Relaxed structures: amorphous Zr50Si31Al19

A learned potential made each cell by melting and quenching, and DFT then relaxed it at 0 K.

A cell of the glass, with its volume free (Al18Si30Zr48), relaxed in r2SCAN:
96
Lattice="12.202 0 0 0 12.202 0 0 0 12.202" pbc="T T T"
Al 6.336 4.67 0.039
Zr 3.491 5.335 0.306
Si 8.355 9.005 0.268
Al 9.412 0.869 0.532
Zr 1.628 2.519 0.549
Si 3.291 10.099 0.485
Zr 6.606 0.866 0.587
Zr 1.227 7.885 0.571
Si 11.028 6.378 0.677
Zr 10.788 3.64 0.975
Si 4.526 2.971 1.115
Zr 5.989 9.834 1.146
Zr 1.009 11.211 1.12
Zr 3.889 0.347 1.389
Al 8.038 3.389 1.391
Zr 8.457 6.513 1.411
Si 1.071 4.907 1.617
Si 11.614 1.197 1.657
Al 5.473 6.878 1.826
Si 8.327 11.187 1.81
Zr 10.489 9.023 1.858
Si 2.616 6.475 2.738
Si 1.665 1.046 2.985
Si 0.661 9.158 3.015
Zr 3.508 9.275 3.112
Zr 8.998 1.433 3.248
Al 5.962 2.111 3.212
Zr 11.708 6.323 3.32
Zr 3.13 3.523 3.506
Si 9.67 4.202 3.505
Al 6.698 8.362 3.5
Zr 7.246 5.314 3.685
Zr 6.092 11.383 3.747
Zr 11.673 11.658 3.678
Zr 12.114 3.057 3.805
Si 9.22 7.536 3.86
Si 3.774 0.59 4.058
Zr 8.939 10.359 4.31
Zr 4.566 6.579 4.754
Al 1.746 7.717 4.907
Si 1.405 10.352 4.971
Al 5.469 3.821 5.262
Zr 11.243 8.667 5.322
Si 10.597 1.236 5.486
Si 5.284 9.025 5.49
Al 7.961 0.344 5.655
Zr 8.515 3.105 5.919
Zr 9.978 5.725 5.91
Al 3.68 10.982 5.91
Zr 1.492 0.955 5.977
Zr 5.328 1.225 6.118
Zr 7.854 8.093 6.139
Si 1.83 3.626 6.197
Si 6.821 5.546 6.339
Al 11.419 11.247 6.45
Al 11.532 3.381 6.796
Si 3.159 7.476 6.97
Zr 0.847 6.036 7.146
Al 9.02 10.656 7.279
Zr 3.896 4.94 7.443
Zr 6.202 10.713 7.436
Zr 1.275 9.404 7.496
Si 3.514 2.375 7.678
Al 10.372 7.73 7.846
Zr 5.629 7.566 8.022
Al 7.8 0.861 8.117
Zr 6.296 3.267 8.24
Zr 10.53 1.137 8.283
Si 3.804 9.527 8.286
Si 9.141 3.518 8.519
Si 0.725 12.033 8.579
Zr 3.472 12.154 8.561
Zr 8.091 6.012 8.653
Al 10.901 5.369 8.834
Zr 1.167 2.644 8.954
Si 7.976 8.857 8.982
Zr 11.039 10.151 9.079
Si 0.333 7.756 9.633
Zr 3.018 7.303 9.73
Al 6.041 0.551 9.856
Si 2.692 4.687 9.933
Al 5.185 5.321 9.954
Si 11.027 3.06 10.381
Zr 1.808 10.117 10.377
Zr 5.075 10.163 10.525
Zr 4.181 2.537 10.581
Zr 8.219 2.219 10.678
Zr 8.532 11.114 10.696
Zr 10.023 7.789 10.82
Si 2.195 0.609 10.947
Zr 11.636 0.445 11.052
Zr 9.181 4.989 11.12
Zr 0.41 5.295 11.051
Zr 6.573 7.477 11.174
Si 11.455 9.971 11.684
Si 4.074 8.006 12.168

A cell of the glass, with its volume free (Al20Si32Zr52), relaxed in r2SCAN:
104
Lattice="12.5421 0 0 0 12.5421 0 0 0 12.5421" pbc="T T T"
Zr 6.703 3.669 0.062
Zr 3.828 2.747 0.201
Si 2.145 4.881 0.386
Zr 4.227 10.041 0.501
Zr 9.377 4.953 0.71
Al 11.874 1.373 0.76
Zr 7.388 10.428 0.763
Si 12.17 11.343 0.841
Al 9.457 0.045 0.881
Zr 5.978 0.389 1.016
Si 1.578 9.873 1.006
Zr 12.337 5.488 1.481
Si 10.353 7.377 1.649
Zr 2.14 7.296 1.697
Zr 7.267 7.354 1.75
Zr 1.399 2.776 2.017
Zr 2.24 12.285 1.991
Al 4.528 5.066 2.123
Si 4.663 7.939 2.067
Zr 9.991 9.958 2.063
Al 11.126 3.167 2.288
Si 5.569 2.779 2.438
Zr 8.44 2.223 2.457
Si 7.372 4.658 2.566
Zr 12.5 9.052 2.944
Zr 11.372 0.237 3.152
Al 2.87 9.587 3.229
Al 8.137 11.984 3.303
Al 2.174 5.179 3.361
Si 7.78 9.44 3.457
Zr 5.405 10.59 3.451
Al 6.095 0.986 3.918
Zr 9.748 5.007 3.909
Si 12.211 6.438 3.954
Si 7.33 6.359 4.24
Al 1.287 1.202 4.409
Zr 9.86 7.934 4.525
Si 3.546 12.36 4.511
Si 10.405 2.379 4.551
Zr 3.569 2.988 4.647
Zr 4.553 6.958 4.579
Zr 0.17 3.787 4.713
Si 11.15 10.579 4.666
Al 1.081 11.216 4.715
Al 1.714 7.81 4.869
Zr 6.638 3.627 5.045
Si 6.351 9.186 5.715
Zr 8.422 1.244 5.796
Si 2.327 5.379 5.803
Zr 8.806 10.461 5.84
Zr 3.658 9.913 6.134
Zr 5.821 12.023 6.162
Zr 11.396 0.371 6.326
Zr 12.074 6.246 6.696
Zr 7.778 6.768 6.739
Zr 12.511 9.548 6.786
Zr 10.401 3.718 6.904
Zr 2.294 0.335 6.952
Zr 4.838 5.077 6.996
Si 10.138 8.305 7.146
Si 5.106 7.829 7.295
Si 4.104 2.451 7.38
Zr 2.319 7.457 7.556
Al 7.558 3.849 7.811
Si 8.459 12.097 7.988
Zr 1.908 4.095 8.096
Si 2.159 10.322 8.299
Zr 6.201 1.08 8.499
Zr 6.726 9.874 8.504
Al 0.073 1.96 8.558
Al 4.298 11.504 8.586
Al 0.141 11.817 8.617
Zr 9.799 1.875 8.949
Si 11.784 4.774 9.016
Si 8.709 7.939 8.976
Zr 10.296 10.311 9.176
Si 3.638 5.973 9.38
Zr 6.364 6.604 9.404
Al 11.239 7.467 9.399
Si 0.787 8.93 9.649
Zr 5.137 3.737 9.72
Zr 3.99 8.794 9.727
Zr 2.866 1.478 9.834
Zr 9.1 5.023 10.055
Si 7.61 2.706 10.2
Zr 1.153 6.309 10.566
Si 2.698 4.114 10.715
Zr 8.124 0.046 10.85
Zr 11.459 0.228 10.928
Al 5.626 11.266 10.878
Si 5.601 1.447 11.085
Zr 1.638 11.185 11.119
Zr 12.46 3.425 11.291
Al 6.214 8.551 11.48
Si 11.167 6.103 11.593
Zr 9.075 8.092 11.559
Al 2.313 8.442 11.763
Al 9.568 2.422 11.943
Si 7.235 6.147 11.866
Si 9.848 10.643 11.872
Zr 4.395 6.298 12.04
Zr 12.005 8.786 12.116
Si 3.702 0.05 12.155
Si 1.545 1.229 12.223

A cell of the glass, with its volume free (Al18Si30Zr48), relaxed in r2SCAN:
96
Lattice="12.2007 0 0 0 12.2007 0 0 0 12.2007" pbc="T T T"
Zr 9.902 4.286 0.197
Zr 5.556 1.536 0.359
Al 2.565 2.798 0.413
Zr 12.003 1.821 0.654
Al 8.6 7.653 0.724
Al 6.576 5.926 0.845
Zr 4.211 8.555 0.901
Al 10.07 11.816 0.93
Al 0.336 11.114 1.207
Zr 7.494 10.337 1.318
Si 0.263 4.394 1.429
Zr 2.649 5.703 1.526
Si 4.829 11.222 1.46
Zr 11.283 6.79 1.672
Al 10.321 9.459 1.683
Si 1.855 0.741 2.072
Si 9.548 1.736 2.072
Zr 7.323 3.314 2.123
Al 4.509 3.632 2.166
Si 1.671 8.039 2.3
Si 7.335 0.591 2.355
Al 8.693 5.762 2.486
Si 6.315 8.219 2.523
Zr 2.542 10.568 2.956
Zr 1.818 3.058 3.205
Zr 4.434 1.039 3.316
Zr 10.58 3.797 3.268
Zr 11.718 0.602 3.431
Zr 5.968 5.774 3.525
Zr 8.687 8.358 3.706
Zr 0.673 5.805 3.941
Zr 11.985 8.98 3.988
Zr 5.987 10.604 3.988
Si 3.373 5.139 4.089
Zr 9.292 11.158 4.142
Zr 3.47 7.834 4.345
Si 5.98 3.193 4.519
Si 10.232 6.328 4.506
Zr 8.25 1.686 4.731
Si 8.181 4.499 4.654
Si 6.132 7.915 4.999
Si 3.615 2.943 5.193
Si 0.165 3.061 5.188
Si 3.666 11.293 5.344
Si 11.833 11.114 5.561
Zr 1.803 0.932 5.748
Si 1.289 7.558 5.781
Al 10.844 1.238 5.967
Si 7.764 9.393 6.027
Zr 5.369 1.183 6.309
Zr 10.293 4.224 6.353
Zr 5.051 5.133 6.374
Zr 1.866 4.91 6.527
Zr 7.922 6.605 6.765
Zr 5.062 9.649 6.825
Al 7.6 11.766 6.769
Zr 11.201 7.323 6.884
Al 7.566 3.455 7.013
Zr 1.589 9.815 7.078
Al 3.346 7.403 7.264
Zr 9.961 10.289 7.523
Al 3.312 2.695 7.751
Al 0.031 12.133 7.827
Zr 0.243 2.673 8.068
Zr 9.443 1.525 8.25
Si 5.631 7.081 8.335
Si 11.969 5.285 8.41
Si 5.665 11.64 8.444
Zr 2.976 0.043 8.638
Zr 7.177 9.284 8.804
Si 6.429 4.78 8.863
Si 9.431 7.706 8.916
Zr 3.649 5.238 9.071
Al 1.361 7.202 9.069
Zr 6.231 2.039 9.289
Zr 9.381 4.508 9.284
Al 11.648 9.062 9.375
Si 8.222 11.717 9.485
Zr 4.059 8.836 9.777
Si 1.744 10.271 9.944
Al 1.309 1.803 10.448
Si 10.932 2.465 10.444
Si 3.855 1.951 10.52
Zr 7.491 6.589 10.491
Zr 11.605 11.812 10.492
Zr 0.65 4.764 10.956
Al 10.642 6.858 11.001
Zr 9.268 9.658 11.022
Zr 5.845 11.331 11.032
Si 2.85 6.728 11.236
Si 7.336 3.771 11.439
Zr 8.616 1.333 11.533
Zr 4.703 4.495 11.546
Si 6.515 8.827 11.462
Zr 0.897 8.667 11.933
Zr 2.731 11.857 11.949

A cell of the glass, with its volume free (Al20Si32Zr52), relaxed in r2SCAN:
104
Lattice="12.5281 0 0 0 12.5281 0 0 0 12.5281" pbc="T T T"
Zr 3.66 1.076 0.214
Zr 1.18 11.528 0.326
Al 6.719 0.934 0.519
Zr 10.86 0.993 0.542
Zr 12.494 4.148 0.709
Zr 6.175 10.45 0.968
Si 1.026 1.655 1.071
Zr 2.228 6.05 1.086
Si 10.051 3.421 1.268
Zr 3.533 8.667 1.374
Si 8.937 9.774 1.432
Si 11.948 6.672 1.515
Si 8.042 4.658 1.554
Zr 5.468 3.387 1.765
Si 3.553 11.283 1.773
Zr 7.719 7.314 1.947
Al 2.45 3.456 2.223
Si 0.944 8.33 2.159
Si 7.84 12.078 2.313
Al 4.86 6.176 2.587
Si 0.068 0.043 2.66
Al 5.414 0.496 2.675
Zr 8.219 2.219 2.919
Al 5.569 8.633 3.03
Zr 10.796 8.6 3.059
Zr 10.261 5.338 3.194
Zr 2.598 0.829 3.301
Zr 11.747 2.515 3.31
Zr 10.211 11.747 3.34
Al 0.73 5.328 3.437
Zr 1.183 10.391 3.75
Zr 7.896 9.819 4.001
Zr 7.189 4.956 4.12
Si 5.755 2.464 4.264
Zr 2.872 7.637 4.327
Zr 4.444 10.718 4.459
Zr 3.908 4.43 4.695
Si 8.97 7.291 4.651
Si 1.614 2.885 4.803
Si 9.459 3.593 5.078
Zr 6.811 0.074 5.296
Al 9.682 1.208 5.294
Zr 6.294 7.559 5.343
Al 11.87 4.317 5.537
Al 11.441 10.252 5.526
Zr 0.049 0.706 5.574
Zr 11.875 7.334 5.691
Si 2.325 11.822 5.778
Si 1.636 5.804 5.884
Al 9.122 11.313 6.116
Zr 3.78 1.476 6.192
Zr 7.204 2.898 6.47
Si 4.333 8.959 6.475
Al 1.729 9.434 6.5
Si 6.568 10.045 6.479
Si 6.186 5.385 6.718
Zr 8.992 5.616 6.82
Zr 9.174 8.715 7.132
Zr 3.819 6.524 7.274
Zr 1.577 3.586 7.472
Al 4.516 3.792 7.464
Al 8.637 0.873 7.662
Zr 10.834 2.606 7.693
Si 11.927 9.184 7.763
Si 5.977 0.806 7.897
Al 11.652 5.238 7.898
Zr 4.173 11.366 7.914
Al 1.509 0.581 8.09
Zr 11.065 11.924 8.169
Zr 1.187 7.072 8.351
Zr 6.041 8.373 8.711
Si 3.284 8.938 8.719
Zr 7.774 11.039 8.708
Si 8.395 6.884 9.156
Al 7.251 2.465 9.325
Si 3.266 4.9 9.356
Zr 3.635 2.22 9.546
Al 9.386 4.501 9.501
Zr 6.25 5.115 9.487
Zr 10.996 7.396 9.567
Zr 0.942 10.32 9.674
Si 10.214 10.015 9.904
Al 9.794 1.185 10.171
Zr 0.61 4.616 10.242
Si 2.725 12.354 10.397
Zr 5.79 0.094 10.552
Zr 3.154 7.181 10.658
Zr 0.532 1.536 10.82
Si 6.516 10.121 10.859
Si 11.512 11.769 11.076
Si 10.867 3.255 11.228
Zr 3.835 10.164 11.322
Si 5.583 2.64 11.401
Zr 8.455 8.472 11.376
Si 0.159 6.792 11.64
Zr 8.167 3.038 11.867
Zr 8.702 11.586 11.862
Si 2.318 3.414 12.032
Zr 4.583 5.004 11.972
Al 5.635 7.878 12.044
Si 7.301 5.857 12.052
Al 1.449 8.816 12.144
Zr 10.045 5.84 12.231
Zr 11.236 9.251 12.436

A cell of the glass, with its volume free (Al18Si30Zr48), relaxed in r2SCAN:
96
Lattice="12.2161 0 0 0 12.2161 0 0 0 12.2161" pbc="T T T"
Si 11.161 10.152 0.11
Zr 2.299 4.067 0.311
Zr 6.749 6.697 0.408
Zr 10.124 0.637 0.462
Si 3.168 1.552 0.7
Zr 10.085 7.426 0.714
Si 5.153 0.287 0.792
Zr 5.639 3.104 0.758
Al 9.004 4.819 1.369
Zr 0.749 8.688 1.395
Si 1.963 6.342 1.629
Si 7.645 9.027 1.597
Zr 2.786 11.067 1.598
Al 3.745 8.327 1.7
Zr 7.534 11.833 1.745
Si 12.179 11.435 1.931
Al 8.063 2.369 2.262
Si 5.308 10.353 2.339
Si 10.596 2.81 2.379
Zr 4.325 5.589 2.444
Zr 11.674 5.292 2.476
Zr 9.959 9.976 2.545
Zr 1.033 1.674 2.591
Si 3.626 2.967 2.607
Si 6.93 5.188 2.79
Al 5.972 7.827 3.023
Si 11.399 7.842 3.425
Zr 4.792 0.597 3.511
Zr 8.804 7.072 3.498
Al 1.831 4.3 3.62
Zr 10.203 0.477 3.867
Zr 1.626 6.976 4.306
Zr 7.206 10.167 4.263
Zr 0.449 10.253 4.328
Si 2.533 11.892 4.275
Zr 5.662 3.452 4.419
Zr 3.852 9.404 4.478
Al 7.471 1.216 4.55
Zr 8.856 4.049 4.555
Zr 11.864 2.952 5.062
Si 0.598 0.542 5.263
Al 2.806 2.353 5.332
Si 3.654 5.257 5.274
Zr 6.19 6.37 5.376
Si 9.924 10.424 5.42
Al 11.037 5.601 5.491
Si 8.524 8.456 5.894
Si 5.257 11.285 5.893
Si 9.426 1.883 6.08
Si 1.782 8.761 6.212
Al 5.435 1.443 6.291
Zr 11.337 8.242 6.302
Zr 7.884 11.716 6.795
Si 7.303 4.38 6.864
Zr 1.446 4.72 6.954
Zr 6.176 9.056 7.155
Al 3.423 10.252 7.197
Zr 11.006 0.085 7.261
Zr 3.814 7.198 7.281
Si 0.818 2.073 7.495
Zr 4.677 3.881 7.605
Zr 8.92 6.454 7.588
Zr 10.544 3.597 7.99
Zr 7.639 2.046 8.142
Si 6.191 6.115 8.141
Si 11.574 6.209 8.106
Si 12.179 9.993 8.106
Zr 9.395 9.566 8.298
Zr 4.966 0.005 8.643
Zr 1.518 7.875 8.746
Zr 1.688 11.887 8.816
Si 2.808 5.344 9.185
Si 7.012 10.601 9.369
Si 9.027 12.103 9.411
Si 3.777 9.564 9.57
Al 11.785 1.625 9.719
Zr 2.568 2.476 9.74
Al 0.548 4.645 9.81
Si 5.455 2.534 9.923
Zr 6.03 7.995 9.912
Zr 7.577 4.484 9.99
Al 11.249 11.212 10.097
Si 9.351 2.342 10.331
Al 10.287 5.501 10.275
Zr 11.403 8.243 10.264
Al 8.653 7.41 10.378
Zr 4.845 5.098 10.757
Al 3.512 11.967 11.045
Zr 7.107 0.727 11.103
Al 1.579 9.956 11.094
Zr 3.035 7.384 11.364
Zr 8.669 10.04 11.483
Zr 5.551 10.12 11.8
Zr 0.941 0.534 11.879
Zr 11.37 3.408 11.94
Al 0.272 6.185 12.008

A cell of the glass, with its volume free (Al20Si32Zr52), relaxed in r2SCAN:
104
Lattice="12.5264 0 0 0 12.5264 0 0 0 12.5264" pbc="T T T"
Zr 7.612 7.429 0.172
Zr 5.54 10.311 0.227
Zr 8.837 10.802 0.199
Si 6.845 0.205 0.424
Zr 10.577 6.197 0.391
Zr 1.971 11.705 0.503
Al 3.002 6.003 0.632
Zr 4.408 1.396 0.849
Zr 5.7 4.871 0.763
Zr 2.707 8.654 1.066
Zr 12.208 9.199 1.281
Si 8.396 4.649 1.371
Al 11.572 12.168 1.436
Si 9.687 8.453 1.62
Al 2.844 3.756 1.668
Si 8.843 0.404 1.868
Zr 10.287 2.681 2.038
Zr 0.817 1.837 2.076
Zr 0.467 5.576 2.108
Zr 5.318 7.715 2.237
Si 7.446 9.336 2.181
Zr 6.99 2.444 2.35
Al 3.947 10.687 2.534
Si 10.312 5.25 2.932
Si 2.835 0.366 2.974
Zr 6.608 11.771 3.015
Zr 8.106 6.823 3.241
Zr 9.775 10.589 3.241
Si 1.238 7.992 3.282
Si 5.976 4.912 3.547
Zr 0.951 10.873 3.598
Si 11.521 0.694 3.813
Zr 3.365 6.01 3.77
Zr 4.126 2.655 3.933
Si 1.663 3.743 3.901
Zr 11.205 7.607 4
Al 3.363 8.817 4.317
Al 8.393 3.867 4.423
Zr 8.832 1.078 4.644
Zr 11.645 3.698 4.658
Si 0.855 5.941 4.787
Zr 6.143 9.248 4.81
Si 6.009 1.049 4.855
Zr 3.711 11.604 5.182
Zr 1.308 1.323 5.366
Si 9.619 5.815 5.402
Si 8.258 11.086 5.38
Si 4.802 4.709 5.74
Zr 8.927 8.509 5.911
Zr 11.105 11.071 5.858
Si 11.08 1.325 6.112
Zr 1.111 8.51 6.1
Zr 7.019 6.012 6.204
Si 1.186 11.268 6.413
Zr 2.303 4.286 6.563
Al 3.849 1.506 6.67
Zr 6.416 2.752 6.858
Zr 11.847 5.81 6.932
Zr 6.205 11.817 6.976
Zr 9.558 3.358 7.059
Zr 4.228 7.121 7.08
Si 4.402 9.767 7.058
Si 12.424 3.172 7.332
Si 11.173 8.535 7.29
Zr 9.185 0.001 7.637
Al 6.618 8.689 7.627
Si 1.736 6.594 7.882
Al 9.295 6.488 8.004
Zr 12.374 0.749 8.336
Zr 2.996 11.735 8.312
Si 5.018 4.804 8.361
Al 7.687 4.494 8.74
Al 2.295 8.811 8.688
Si 5.031 1.091 8.832
Zr 12.373 10.43 8.811
Si 7.815 1.851 9.01
Zr 9.166 9.457 8.974
Si 0.906 4.715 9.08
Zr 2.642 2.431 9.391
Si 10.2 1.804 9.487
Zr 12.153 7.3 9.532
Zr 10.768 4.368 9.683
Zr 6.44 6.773 9.785
Zr 4.719 9.407 9.847
Zr 3.149 6.24 10.191
Zr 6.85 12.001 10.235
Al 9.992 11.945 10.263
Si 1.433 12.467 10.368
Zr 5.889 3.055 10.45
Al 9.33 6.898 10.476
Si 7.262 9.394 10.857
Al 3.997 12.356 10.97
Al 1.479 9.357 11.093
Al 8.088 4.805 11.364
Al 10.601 8.84 11.497
Zr 11.943 1.335 11.568
Al 11.978 11.027 11.637
Al 3.602 3.792 11.676
Zr 8.625 1.873 11.762
Zr 0.76 4.262 11.783
Si 2.014 1.829 12.098
Si 4.861 7.494 12.056
Si 10.688 3.631 12.179
Al 0.745 7.043 12.167
